Relaxed point defects in SmLuO3 (Pnma)

Each is one defect in a periodic cell, named by the atoms that it adds and removes. Nearby atoms may have rearranged, and its site needn't be the most stable one. Unless it was free, the lattice is the bulk crystal's, which may come from another functional.

One Lu vacancy (Lu15O48Sm16, charge -3), loosely relaxed in r2SCAN:
79
Lattice="0 0 11.3223 -5.9368 -8.2816 5.6612 5.9368 -8.2816 5.6612" pbc="T T T"
Sm -0.32 -1.982 2.794
O 1.156 -3.483 3.93
O -1.853 -3.575 4.628
O -0.384 -6.198 4.934
Sm -2.67 -6.202 5.705
Lu 0.013 -4.11 5.701
Lu 0.001 -0.001 5.662
Sm 3.544 -6.586 5.769
O 0.365 -2.055 6.509
O -3.909 -7.783 6.685
O 1.816 -7.797 6.788
O 1.786 -4.853 6.78
O -1.215 -4.861 7.368
O -1.009 -7.855 7.531
O 4.769 -7.839 7.551
O -2.616 -10.342 7.7
O 3.328 -10.362 7.801
Sm 0.377 -6.233 8.304
Lu -2.918 -8.269 8.504
Lu -2.969 -4.143 8.488
Lu 2.97 -4.144 8.489
Sm -0.355 -10.341 8.552
Lu 2.957 -8.286 8.576
Sm -0.357 -1.883 8.78
O -3.345 -6.207 9.254
O 2.552 -6.201 9.329
O -4.807 -8.838 9.529
O 1.148 -11.818 9.581
O 1.138 -8.955 9.605
O 1.169 -3.428 9.574
O -1.781 -11.662 10.166
O -1.778 -3.532 10.239
O -1.843 -8.841 10.298
O 4.025 -8.804 10.398
O -0.41 -14.315 10.515
O -0.374 -6.239 10.477
Sm 2.595 -10.371 11.228
Sm -3.342 -10.31 11.176
Lu -0.07 -12.366 11.341
Lu 0 -8.286 11.318
Lu 0.074 -4.208 11.301
Sm -2.594 -6.194 11.414
Sm 3.344 -6.265 11.464
O 0.411 -2.26 12.128
O 0.376 -10.334 12.163
O -4.03 -7.75 12.252
O 1.845 -7.737 12.341
O 1.778 -13.046 12.404
O 1.782 -4.915 12.476
O -1.136 -7.623 13.036
O -1.17 -13.151 13.064
O 4.807 -7.724 13.115
O -1.15 -4.761 13.058
O -2.552 -10.368 13.312
O 3.346 -10.358 13.388
Sm 0.359 -14.692 13.864
Lu -2.96 -8.282 14.065
Lu 2.921 -8.299 14.141
Sm 0.356 -6.239 14.091
Lu -2.965 -4.144 14.153
Lu 2.968 -4.144 14.15
Sm -0.378 -10.325 14.334
O -3.328 -6.207 14.845
O 2.619 -6.225 14.941
O -4.767 -8.738 15.093
O 1.001 -8.696 15.101
O 1.217 -11.696 15.272
O -1.785 -11.707 15.858
O -1.821 -8.762 15.859
O 3.905 -8.791 15.961
O -0.364 -14.509 16.133
Lu -0.015 -12.455 16.935
Sm 2.675 -10.377 16.943
Sm -3.545 -9.983 16.873
Lu 0.001 -8.283 16.982
O 0.386 -10.366 17.707
O 1.86 -12.978 18.008
O -1.151 -13.077 18.711
Sm 0.321 -14.578 19.846

One Lu vacancy (Lu15O48Sm16, charge -2, atomic moments summing to 0.9 μB), relaxed in r2SCAN:
79
Lattice="0 0 11.3223 -5.9368 -8.2816 5.6612 5.9368 -8.2816 5.6612" pbc="T T T"
Sm -0.316 -1.985 2.791
O 1.158 -3.489 3.932
O -1.859 -3.592 4.636
O -0.384 -6.197 4.939
Sm -2.662 -6.194 5.696
Lu 0.012 -4.109 5.701
Lu 0.001 -0.001 5.662
Sm 3.532 -6.562 5.769
O 0.368 -2.056 6.511
O -3.909 -7.789 6.693
O 1.816 -7.793 6.788
O 1.789 -4.849 6.781
O -1.215 -4.858 7.368
O -1.017 -7.856 7.529
O 4.765 -7.838 7.544
O -2.616 -10.34 7.704
O 3.329 -10.361 7.806
Sm 0.376 -6.238 8.307
Sm -0.354 -10.34 8.547
Lu -2.918 -8.271 8.506
Lu -2.97 -4.143 8.488
Lu 2.97 -4.144 8.49
Lu 2.953 -8.286 8.578
Sm -0.358 -1.886 8.773
O -3.345 -6.211 9.247
O 2.555 -6.202 9.325
O -4.801 -8.839 9.53
O 1.151 -11.822 9.582
O 1.141 -8.955 9.609
O 1.173 -3.431 9.58
O -1.777 -11.659 10.162
O -1.773 -3.532 10.236
O -1.837 -8.833 10.289
O 4.031 -8.809 10.39
O -0.413 -14.315 10.519
O -0.374 -6.242 10.483
Sm 2.599 -10.373 11.229
Sm -3.345 -10.316 11.18
Lu -0.069 -12.367 11.339
Lu 0 -8.286 11.318
Lu 0.072 -4.209 11.305
Sm -2.598 -6.189 11.413
Sm 3.348 -6.263 11.461
O 0.414 -2.261 12.123
O 0.374 -10.333 12.158
O -4.035 -7.743 12.26
O 1.775 -13.046 12.406
O 1.839 -7.745 12.35
O 1.778 -4.919 12.479
O -1.14 -7.625 13.032
O -1.176 -13.148 13.058
O 4.8 -7.722 13.113
O -1.152 -4.758 13.056
O -2.555 -10.366 13.316
O 3.347 -10.356 13.395
Sm 0.361 -14.686 13.869
Lu -2.957 -8.281 14.065
Lu 2.921 -8.297 14.139
Sm 0.355 -6.239 14.097
Lu 2.968 -4.144 14.15
Lu -2.965 -4.144 14.153
Sm -0.377 -10.322 14.331
O -3.328 -6.206 14.841
O 2.619 -6.227 14.938
O -4.763 -8.739 15.102
O 1.007 -8.693 15.101
O 1.217 -11.699 15.271
O -1.788 -11.71 15.858
O -1.821 -8.763 15.859
O 3.904 -8.786 15.953
O -0.366 -14.509 16.131
Lu -0.014 -12.455 16.933
Sm -3.532 -10.005 16.873
Sm 2.668 -10.388 16.952
Lu 0.002 -8.283 16.983
O 0.386 -10.366 17.702
O 1.866 -12.958 17.999
O -1.152 -13.07 18.709
Sm 0.316 -14.578 19.85

One interstitial O atom (Lu16O49Sm16, charge -2), loosely relaxed in r2SCAN:
81
Lattice="0 0 11.3223 -5.9368 -8.2816 5.6612 5.9368 -8.2816 5.6612" pbc="T T T"
Sm -0.309 -2.193 2.925
O 1.132 -3.687 3.911
O -1.849 -3.725 4.603
O -0.424 -6.311 4.906
Lu -0.027 -0.093 5.606
Sm -2.77 -6.006 5.675
Lu 0.018 -4.212 5.716
Sm 3.258 -6.402 5.755
O -2.495 -8.224 6.023
O 0.369 -2.167 6.427
O 1.853 -7.943 6.654
O 1.778 -4.94 6.789
O -4.48 -7.111 6.99
O 4.693 -7.494 7.392
O -1.197 -4.909 7.397
O 3.369 -10.354 7.693
O -2.573 -10.38 7.814
O -0.743 -8.022 7.831
Lu -2.968 -8.193 8.245
Sm 0.39 -6.267 8.405
Lu 2.925 -4.089 8.431
Lu -2.894 -12.433 8.532
Lu 3.02 -8.315 8.505
Lu -2.896 -4.107 8.518
Sm -0.347 -1.867 8.591
Sm -0.327 -10.178 8.67
O -3.288 -6.172 9.24
O 2.613 -6.215 9.225
O 1.204 -11.76 9.547
O -4.74 -8.94 9.513
O 1.192 -3.364 9.551
O 1.295 -8.842 9.717
O 4.221 -9.097 10.144
O -1.768 -11.636 10.204
O -1.76 -3.28 10.186
O -1.879 -8.617 10.299
O -0.403 -14.406 10.488
O -0.341 -6.073 10.569
Sm -3.305 -10.181 11.112
Lu -0.037 -12.398 11.242
Sm 2.61 -10.473 11.191
Lu -0.006 -4.007 11.269
Lu 0.064 -16.437 11.416
Lu 0.046 -8.181 11.363
Sm -2.636 -6.399 11.365
Sm 3.279 -6.03 11.382
O 0.348 -10.245 11.963
O 0.483 -1.919 12.102
O 1.877 -12.619 12.33
O -4.049 -7.919 12.331
O 1.854 -4.539 12.378
O 1.776 -7.466 12.474
O -1.062 -12.786 13.13
O -1.169 -7.505 13.056
O -1.018 -4.479 13.145
O -2.602 -10.384 13.236
O 4.883 -7.946 13.157
O 3.324 -10.31 13.387
Sm -0.211 -10.566 14.127
Lu 2.909 -8.252 14.133
Sm 0.337 -6.072 14.071
Sm 0.284 -14.303 14.167
Lu -2.854 -8.361 14.172
O -3.308 -6.224 14.822
O 2.559 -6.204 14.928
O 1.121 -12.051 15.248
O -4.829 -8.636 15.181
O 1.199 -9.006 15.264
O -1.525 -9.453 15.472
O -1.913 -12.17 16.019
O 4.068 -8.634 15.992
O -0.386 -14.602 16.345
Sm -3.167 -10.416 16.923
Sm 2.568 -10.143 16.878
Lu -0.276 -8.396 16.967
Lu 0.021 -12.47 17.089
O 0.327 -10.449 17.8
O 1.811 -13.218 18.069
O -1.174 -13.206 18.765
Sm 0.393 -14.675 19.689
Lu 2.945 -12.421 19.729

One interstitial O atom (Lu16O49Sm16, charge -1, atomic moments summing to 0.9 μB), relaxed in r2SCAN:
81
Lattice="0 0 11.3223 -5.9368 -8.2816 5.6612 5.9368 -8.2816 5.6612" pbc="T T T"
Sm -0.306 -2.206 2.909
O 1.099 -3.737 3.875
O -1.868 -3.753 4.631
O -0.432 -6.318 4.917
Lu -0.014 -0.088 5.595
O -2.782 -8.267 5.682
Lu -5.821 -8.17 5.719
Sm -2.718 -5.926 5.667
Lu 0.048 -4.205 5.722
Sm 3.301 -6.403 5.755
O 0.39 -2.169 6.421
O 1.861 -7.932 6.663
O 1.787 -4.958 6.79
O -4.341 -7.178 6.96
O 4.753 -7.517 7.391
O -1.173 -4.884 7.415
O 3.381 -10.343 7.7
O -0.879 -7.992 7.685
O -2.566 -10.366 7.794
Lu -2.992 -8.225 8.335
Sm 0.38 -6.318 8.403
Lu 2.93 -4.128 8.442
Lu 3.044 -8.301 8.514
Lu -2.893 -4.116 8.539
Lu -2.893 -12.426 8.554
Sm -0.325 -10.164 8.643
Sm -0.353 -1.898 8.572
O 2.612 -6.224 9.236
O -3.307 -6.182 9.267
O -4.717 -8.984 9.534
O 1.207 -11.708 9.558
O 1.194 -3.376 9.56
O 1.227 -8.76 9.655
O -1.769 -11.606 10.209
O 4.218 -9.104 10.151
O -1.758 -3.282 10.192
O -1.878 -8.607 10.303
O -0.374 -14.392 10.517
O -0.359 -6.09 10.567
Lu -0.035 -12.372 11.24
Sm 2.621 -10.466 11.208
Sm -3.276 -10.161 11.208
Lu -0.028 -4.042 11.261
Lu 0.047 -8.173 11.388
Sm -2.641 -6.408 11.404
Sm 3.318 -6.057 11.401
O 0.365 -10.233 11.997
O 0.466 -1.937 12.082
O 1.876 -12.636 12.34
O 1.894 -4.5 12.344
O -4.031 -7.941 12.357
O 1.76 -7.44 12.491
O -1.059 -12.783 13.122
O 4.823 -7.89 13.082
O -1.176 -7.54 13.107
O -1.03 -4.488 13.142
O -2.586 -10.366 13.345
O 3.327 -10.317 13.397
Sm 0.315 -14.303 14.138
Sm -0.247 -10.54 14.148
Lu 2.914 -8.247 14.132
Sm 0.337 -6.061 14.086
Lu -2.885 -8.328 14.282
O -3.328 -6.185 14.834
O 2.576 -6.199 14.937
O -4.947 -8.584 15.07
O 1.109 -12.035 15.217
O 1.195 -9 15.271
O -1.549 -9.427 15.631
O -1.884 -12.205 15.997
O 4.074 -8.612 15.997
O -0.35 -14.6 16.296
Sm 2.615 -10.148 16.884
Sm -3.209 -10.588 16.954
Lu -0.169 -8.382 16.957
Lu 0.047 -12.47 17.073
O 0.375 -10.445 17.797
O 1.81 -13.221 18.076
O -1.174 -13.175 18.752
Sm 0.372 -14.676 19.689
Lu 2.931 -12.402 19.727

One interstitial Sm atom (Lu16O48Sm17, charge +3), loosely relaxed in r2SCAN:
81
Lattice="0 0 11.3223 -5.9368 -8.2816 5.6612 5.9368 -8.2816 5.6612" pbc="T T T"
Sm -0.228 -1.966 2.889
O -1.28 -3.95 4.217
O 1.331 -3.167 4.176
O -0.512 -6.586 4.611
Lu 0.67 -4.936 5.135
Sm -2.55 -6.105 5.738
Lu -5.799 -8.159 5.764
Sm 3.469 -6.449 5.91
Sm -1.155 -2.839 6.092
O 1.931 -7.957 6.729
O -4.152 -7.33 6.811
O 1.848 -5.042 6.827
O 0.571 -1.815 6.789
O -1.044 -4.789 7.178
O -1.12 -7.708 7.364
O 4.82 -7.775 7.525
O -2.711 -10.294 7.718
O 3.437 -10.382 7.827
Lu -2.987 -8.204 8.433
Sm 0.331 -6.25 8.371
Sm -0.423 -10.387 8.545
Lu 2.955 -4.217 8.499
Lu -2.996 -12.335 8.574
Lu 2.999 -8.345 8.62
Sm -0.273 -1.912 8.968
O -3.282 -6.104 9.2
O 2.577 -6.309 9.321
O -4.907 -8.567 9.525
O 1.142 -11.765 9.553
O 1.077 -8.9 9.558
O 1.137 -3.577 9.582
O -1.744 -11.696 10.232
O -1.926 -8.755 10.214
O -1.83 -3.345 10.169
O 4.174 -9.229 10.385
O -0.373 -14.466 10.525
O -0.412 -6.164 10.502
Sm 2.098 -10.267 11.177
Lu -0.137 -8.192 11.212
Lu -0.048 -12.477 11.302
Sm -3.214 -10.235 11.315
Lu -0.085 -4.132 11.295
Sm -2.718 -6.239 11.435
Sm 3.253 -6.051 11.488
O 0.325 -2.028 12.009
O 2.165 -12.484 12.063
O 0.116 -10.288 12.06
O 1.702 -7.659 12.422
O -4.18 -7.618 12.52
O 1.675 -4.693 12.54
O -1.339 -4.906 12.847
O -1.164 -13.133 13.041
O -1.295 -7.749 12.959
O 4.649 -7.462 13.075
O 3.417 -10.242 13.329
O -2.614 -10.432 13.483
Sm 0.191 -6.313 13.756
Lu -2.939 -4.159 14.136
Sm 0.322 -14.504 14.242
Lu 2.914 -12.36 14.182
Lu -2.963 -8.271 14.238
Lu 2.922 -8.255 14.157
Sm -0.401 -10.422 14.261
O 0.952 -12.119 15.007
O -3.378 -6.205 14.956
O 1.235 -9.093 15.247
O 2.207 -5.992 15.232
O -4.641 -8.895 15.444
O -1.743 -9.149 15.853
O -1.951 -12.09 16.025
O 4.144 -8.663 15.959
O -0.452 -14.486 16.33
Sm -3.312 -10.482 16.844
Lu -0.012 -8.432 16.946
Lu 0.009 -12.404 16.993
Sm 2.707 -10.171 17.028
Lu -0.008 -16.435 17.074
O 0.422 -10.426 17.746
O 1.768 -13.048 18.088
O -1.166 -12.846 18.814
Sm 0.35 -14.377 19.673

One interstitial Sm atom (Lu16O48Sm17, charge +2, atomic moments summing to 0.8 μB), loosely relaxed in r2SCAN:
81
Lattice="0 0 11.3223 -5.9368 -8.2816 5.6612 5.9368 -8.2816 5.6612" pbc="T T T"
Sm -0.199 -2.006 2.891
O -1.159 -4.048 4.046
O 1.384 -3.188 4.173
O -0.489 -6.596 4.66
Lu 0.667 -4.914 5.208
Lu -5.808 -8.174 5.745
Sm -2.552 -6.16 5.757
Sm 3.517 -6.399 5.92
Sm -1.34 -2.968 5.95
O 1.949 -7.942 6.69
O 0.452 -1.887 6.699
O -4.148 -7.372 6.812
O 1.901 -5.039 6.856
O -1.03 -4.883 7.166
O -1.099 -7.807 7.412
O 4.807 -7.729 7.49
O -2.698 -10.308 7.718
O 3.464 -10.382 7.763
Sm 0.365 -6.32 8.391
Sm -0.386 -10.34 8.534
Lu -3.002 -8.232 8.452
Lu 2.973 -4.235 8.522
Lu -2.967 -12.346 8.592
Lu 3.006 -8.367 8.582
Sm -0.275 -1.93 8.855
O -3.288 -6.116 9.181
O 2.631 -6.317 9.331
O 1.008 -8.727 9.495
O -4.932 -8.574 9.498
O 1.198 -11.621 9.566
O 1.153 -3.579 9.578
O -1.802 -3.34 10.13
O -1.7 -11.666 10.217
O 4.182 -9.236 10.302
O -2.05 -8.667 10.326
O -0.327 -14.43 10.533
O -0.419 -6.17 10.502
Lu 0.051 -12.402 11.288
Sm 2.083 -9.93 11.339
Lu -0.196 -8.204 11.251
Lu -0.095 -4.131 11.264
Sm -3.248 -10.269 11.358
Lu 5.894 -8.228 11.392
Sm -2.745 -6.281 11.427
Sm 3.265 -6.045 11.504
O 2.257 -12.451 12.037
O 0.337 -2.027 12.012
O 0.008 -10.299 12.114
O 1.69 -7.668 12.431
O -4.199 -7.692 12.524
O 1.667 -4.678 12.547
O -1.399 -4.889 12.776
O -1.298 -7.694 13.009
O -1.112 -13.071 13.052
O 4.627 -7.495 13.057
O 3.422 -10.198 13.394
O -2.658 -10.426 13.536
Sm 0.127 -6.214 13.798
Sm 0.321 -14.511 14.243
Lu 2.944 -12.37 14.157
Lu 2.899 -8.193 14.219
Sm -0.415 -10.463 14.293
Lu -2.963 -8.271 14.255
O 0.991 -12.129 15.035
O -3.377 -6.195 14.968
O 2.23 -6.008 15.233
O 1.228 -9.122 15.255
O -4.676 -8.883 15.406
O -1.759 -9.136 15.884
O 4.153 -8.631 15.961
O -1.936 -12.088 16.051
O -0.439 -14.505 16.338
Sm -3.329 -10.483 16.847
Lu 0.022 -12.429 17.009
Sm 2.73 -10.178 16.973
Lu 0.005 -8.444 16.953
O 0.459 -10.449 17.75
O 1.734 -13.109 18.131
O -1.17 -12.904 18.804
Sm 0.342 -14.443 19.659
Lu 2.966 -12.411 19.801

One interstitial Lu atom (Lu17O48Sm16, charge +3), loosely relaxed in r2SCAN:
81
Lattice="0 0 11.3223 -5.9368 -8.2816 5.6612 5.9368 -8.2816 5.6612" pbc="T T T"
Sm -0.259 -1.872 2.899
O 1.288 -3.105 4.128
O -1.481 -3.843 4.395
O -0.511 -6.498 4.653
Lu 0.594 -4.806 5.189
Lu -5.802 -8.184 5.719
Sm -2.561 -6.04 5.767
Sm 3.412 -6.479 5.872
Lu -1.19 -2.696 6.12
O 1.973 -8.028 6.708
O 0.53 -1.849 6.746
O -4.137 -7.39 6.788
O 1.83 -5.054 6.833
O -1.051 -4.569 7.175
O -1.122 -7.535 7.357
O 4.841 -7.877 7.533
O -2.649 -10.247 7.738
O 3.394 -10.426 7.85
Lu -2.934 -8.178 8.426
Sm 0.282 -6.048 8.429
Sm -0.378 -10.522 8.455
Lu 2.996 -4.233 8.486
Lu -3.019 -12.311 8.607
Lu 2.967 -8.341 8.619
Sm -0.245 -2.037 8.97
O -3.279 -6.061 9.157
O 2.531 -6.34 9.312
O 1.103 -11.961 9.492
O 1.082 -9.04 9.545
O -4.899 -8.504 9.51
O 1.082 -3.74 9.556
O -1.768 -11.611 10.247
O -1.831 -3.397 10.201
O 4.19 -9.233 10.429
O -2.021 -8.541 10.356
O -0.415 -14.491 10.51
O -0.386 -6.192 10.575
Sm 2.141 -10.487 10.972
Lu -0.067 -8.25 11.216
Lu -0.128 -12.499 11.334
Sm -3.249 -10.158 11.332
Sm -2.684 -6.289 11.353
Lu -0.079 -4.154 11.378
Sm 3.251 -6.025 11.459
O 0.213 -10.336 11.998
O 0.331 -2.052 12.019
O 2.008 -12.587 12.129
O 1.753 -7.628 12.399
O -4.111 -7.686 12.49
O 1.713 -4.674 12.553
O -1.283 -5.032 12.919
O -1.223 -13.26 13.011
O 4.672 -7.385 13.05
O -1.107 -7.998 13.119
O 3.432 -10.269 13.276
O -2.606 -10.463 13.484
Sm 0.302 -6.42 13.814
Lu 2.991 -8.309 14.071
Lu -2.889 -4.239 14.083
Sm 0.345 -14.55 14.174
Lu 2.878 -12.312 14.165
Sm -0.359 -10.233 14.195
Lu -2.956 -8.267 14.265
O 0.935 -11.99 14.985
O -3.379 -6.24 14.971
O 1.232 -8.901 15.21
O 2.185 -5.888 15.285
O -4.621 -8.996 15.439
O -1.742 -9.133 15.9
O 4.167 -8.722 15.904
O -2.016 -12.152 16.077
O -0.442 -14.471 16.271
Lu 0.019 -12.404 16.921
Sm -3.293 -10.491 16.883
Sm 2.702 -10.169 17.027
Lu -0.015 -8.362 16.975
Lu 0.011 -16.391 17.074
O 0.422 -10.409 17.667
O 1.781 -13.067 18.034
O -1.121 -12.742 18.844
Sm 0.358 -14.307 19.689

One interstitial Lu atom (Lu17O48Sm16, charge +2, atomic moments summing to 0.8 μB), loosely relaxed in r2SCAN:
81
Lattice="0 0 11.3223 -5.9368 -8.2816 5.6612 5.9368 -8.2816 5.6612" pbc="T T T"
Sm -0.243 -1.845 2.889
O 1.255 -3.103 4.158
O -1.483 -3.939 4.367
O -0.524 -6.533 4.637
Lu 0.603 -4.851 5.192
Lu -5.797 -8.177 5.699
Sm -2.564 -6.044 5.76
Sm 3.426 -6.482 5.881
Lu -1.105 -2.782 6.047
O 1.982 -8.037 6.685
O -4.134 -7.405 6.782
O 1.83 -5.086 6.846
O 0.516 -1.708 6.813
O -1.091 -4.638 7.197
O -1.108 -7.575 7.37
O 4.852 -7.857 7.511
O -2.671 -10.25 7.736
O 3.43 -10.425 7.807
Lu -2.938 -8.182 8.427
Sm 0.294 -6.082 8.442
Sm -0.375 -10.497 8.488
Lu 2.989 -4.24 8.481
Lu -3.027 -12.298 8.613
Lu 2.968 -8.36 8.617
Sm -0.258 -2.042 8.947
O -3.272 -6.065 9.146
O 2.558 -6.345 9.313
O 1.109 -11.931 9.498
O 1.074 -8.983 9.52
O -4.883 -8.493 9.519
O 1.077 -3.762 9.557
O -1.837 -3.434 10.22
O -1.789 -11.603 10.251
O 4.241 -9.233 10.362
O -2.025 -8.557 10.35
O -0.411 -14.478 10.504
O -0.372 -6.206 10.594
Sm 2.183 -10.401 11.07
Lu -0.081 -8.282 11.22
Lu -0.11 -12.465 11.325
Sm -3.295 -10.144 11.341
Sm -2.685 -6.261 11.345
Lu -0.084 -4.155 11.386
Sm 3.252 -6.022 11.463
O 0.167 -10.343 12.04
O 0.337 -2.05 12.001
O 1.981 -12.613 12.154
O 1.758 -7.666 12.385
O -4.106 -7.63 12.483
O 1.707 -4.688 12.563
O -1.295 -5.042 12.919
O -1.212 -13.235 13.012
O 4.642 -7.344 13.036
O -1.112 -8.003 13.127
O 3.511 -10.283 13.313
O -2.634 -10.462 13.487
Sm 0.292 -6.427 13.814
Lu 2.903 -12.309 14.145
Lu 3.005 -8.333 14.07
Lu -2.902 -4.215 14.093
Sm 0.354 -14.531 14.165
Sm -0.383 -10.252 14.209
Lu -2.969 -8.255 14.259
O 0.963 -11.972 15.016
O -3.402 -6.233 14.967
O 1.23 -8.908 15.198
O 2.203 -5.902 15.273
O -4.623 -8.995 15.428
O -1.753 -9.131 15.902
O 4.171 -8.723 15.905
O -2.015 -12.133 16.064
O -0.443 -14.449 16.259
Lu 0.009 -12.394 16.927
Sm -3.302 -10.478 16.875
Sm 2.691 -10.19 17.004
Lu -0.014 -8.37 16.975
Lu -0.009 -16.389 17.076
O 0.415 -10.405 17.688
O 1.777 -13.038 18.029
O -1.139 -12.732 18.845
Sm 0.349 -14.295 19.682

O in place of one Sm atom (Lu16O49Sm15, charge +1), loosely relaxed in r2SCAN:
80
Lattice="0 0 11.3223 -5.9368 -8.2816 5.6612 5.9368 -8.2816 5.6612" pbc="T T T"
Sm -0.348 -2.171 2.975
O 1.152 -3.689 3.889
O -1.742 -3.489 4.533
O -0.371 -6.188 4.966
Lu 0.042 -0.139 5.643
Lu 0.009 -8.259 5.713
Sm -2.629 -6.323 5.659
Sm 3.267 -6.197 5.69
Lu 0.003 -4.151 5.718
O -3.931 -7.964 6.532
O 0.385 -2.066 6.469
O 2.037 -4.525 6.647
O 1.732 -7.536 6.799
O 4.511 -7.673 7.161
O -1.14 -7.775 7.496
O -0.992 -4.608 7.594
O -2.593 -10.407 7.748
O 3.313 -10.338 7.733
Lu 2.925 -12.397 8.505
Lu 2.939 -8.261 8.489
Lu -3.09 -8.241 8.532
Sm 0.256 -6.274 8.507
Sm -0.39 -10.281 8.646
Sm -0.389 -2.199 8.659
O -3.152 -6.234 9.306
O 2.565 -6.174 9.27
O 1.099 -11.813 9.566
O -4.719 -9.113 9.649
O 1.112 -8.821 9.575
O 1.21 -3.527 9.676
O -1.806 -8.995 10.21
O 4.134 -8.832 10.216
O -1.777 -12.014 10.271
O -1.826 -3.624 10.272
O -0.342 -14.504 10.549
O -0.342 -6.248 10.673
Sm -3.285 -10.53 11.171
Lu 0.017 -16.524 11.342
Lu 0.13 -12.514 11.342
Sm 2.641 -10.403 11.259
Lu -0.052 -8.347 11.36
Lu 0.014 -4.145 11.385
Sm 3.219 -6.308 11.465
Sm -2.608 -6.132 11.468
O 2.119 -12.83 12.125
O 0.347 -10.428 12.119
O 0.347 -2.079 12.118
O 1.815 -7.807 12.384
O -4.206 -7.551 12.384
O 1.757 -4.89 12.461
O 4.741 -7.615 12.914
O -1.159 -7.713 13.109
O -1.168 -4.723 13.122
O -2.542 -10.371 13.346
O 3.353 -10.377 13.393
O -0.872 -13.098 13.517
Lu 2.878 -12.524 14.138
Lu -3.037 -8.315 14.08
Lu 3.002 -8.319 14.128
Sm 0.343 -6.228 14.089
Lu 2.994 -4.187 14.102
O -0.247 -14.2 14.22
Lu -3.001 -12.373 14.253
Sm -0.328 -10.232 14.305
O 2.633 -6.265 14.868
O -3.365 -6.211 14.858
O -4.841 -8.884 15.168
O 1.26 -11.609 15.307
O 1.161 -8.756 15.255
O -0.51 -14.207 15.582
O 4.193 -8.962 15.828
O -1.754 -11.574 15.854
O -1.835 -8.713 15.879
Sm 2.689 -10.365 16.842
Lu -0.006 -12.268 16.941
Sm -3.317 -10.19 16.918
O 0.378 -10.311 17.774
O 1.754 -12.985 18.058
O -1.218 -13.146 18.514
Sm 0.318 -14.49 19.634

O in place of one Sm atom (Lu16O49Sm15, charge -1, atomic moments summing to 1.7 μB), loosely relaxed in r2SCAN:
80
Lattice="0 0 11.3223 -5.9368 -8.2816 5.6612 5.9368 -8.2816 5.6612" pbc="T T T"
Sm -0.33 -2.07 2.983
O 1.182 -3.543 3.95
O -1.759 -3.497 4.496
O -0.394 -6.175 4.923
Lu -0.012 -8.262 5.717
Sm -2.616 -6.259 5.709
Lu -0.013 -4.127 5.68
Lu 0.012 -0.131 5.724
Sm 3.286 -6.221 5.791
O -3.916 -7.942 6.483
O 0.406 -2.09 6.501
O 1.75 -7.637 6.821
O 1.772 -4.761 6.769
O 4.583 -7.755 7.211
O -1.189 -7.585 7.416
O -1.087 -4.56 7.535
O 3.359 -10.354 7.728
O -2.621 -10.339 7.728
Sm 0.319 -6.132 8.399
Lu -3.079 -8.201 8.486
Sm -0.397 -10.41 8.606
Lu 2.928 -8.287 8.553
Sm -0.384 -2.251 8.661
O -3.197 -6.183 9.286
O 2.607 -6.235 9.319
O 1.026 -12.026 9.407
O 1.187 -9.044 9.611
O 1.159 -3.672 9.611
O -4.717 -9.019 9.686
O -1.763 -11.844 10.195
O -1.812 -8.9 10.191
O 4.172 -8.919 10.226
O -1.836 -3.61 10.264
O -0.354 -14.539 10.461
O -0.326 -6.254 10.595
Sm -3.269 -10.408 11.149
Lu 0.049 -12.539 11.348
Sm 2.631 -10.428 11.254
Lu -0.001 -8.333 11.285
Sm -2.592 -6.188 11.417
Lu -0.004 -4.165 11.385
Sm 3.23 -6.213 11.5
O 2.08 -12.778 12.119
O 0.362 -10.422 12.075
O 0.354 -2.09 12.114
O 1.832 -7.75 12.371
O -4.166 -7.583 12.396
O 1.752 -4.827 12.478
O -1.356 -13.134 12.854
O 4.731 -7.506 12.958
O -1.104 -7.849 13.116
O -1.184 -4.869 13.073
O -2.606 -10.374 13.345
O 3.368 -10.32 13.371
Lu 2.829 -12.471 14.145
Lu -3.05 -8.306 14.113
Lu 3.028 -8.275 14.136
Sm 0.358 -6.329 14.089
Lu -2.96 -4.143 14.122
Lu 2.957 -4.14 14.143
Lu -2.938 -12.435 14.152
Sm -0.361 -10.154 14.231
O -3.35 -6.23 14.875
O 2.64 -6.201 14.886
O 0.089 -14.105 15.078
O -4.787 -9.025 15.211
O 1.093 -8.6 15.167
O 1.271 -11.445 15.27
O -1.762 -11.71 15.822
O 4.181 -8.962 15.841
O -1.811 -8.817 15.865
O -0.368 -14.533 16.276
Lu 0.036 -12.309 16.845
Sm 2.683 -10.353 16.873
Sm -3.308 -10.257 16.88
Lu -5.884 -8.241 16.947
O 0.375 -10.316 17.75
O 1.835 -12.958 17.963
O -1.182 -12.923 18.604
Sm 0.331 -14.337 19.626
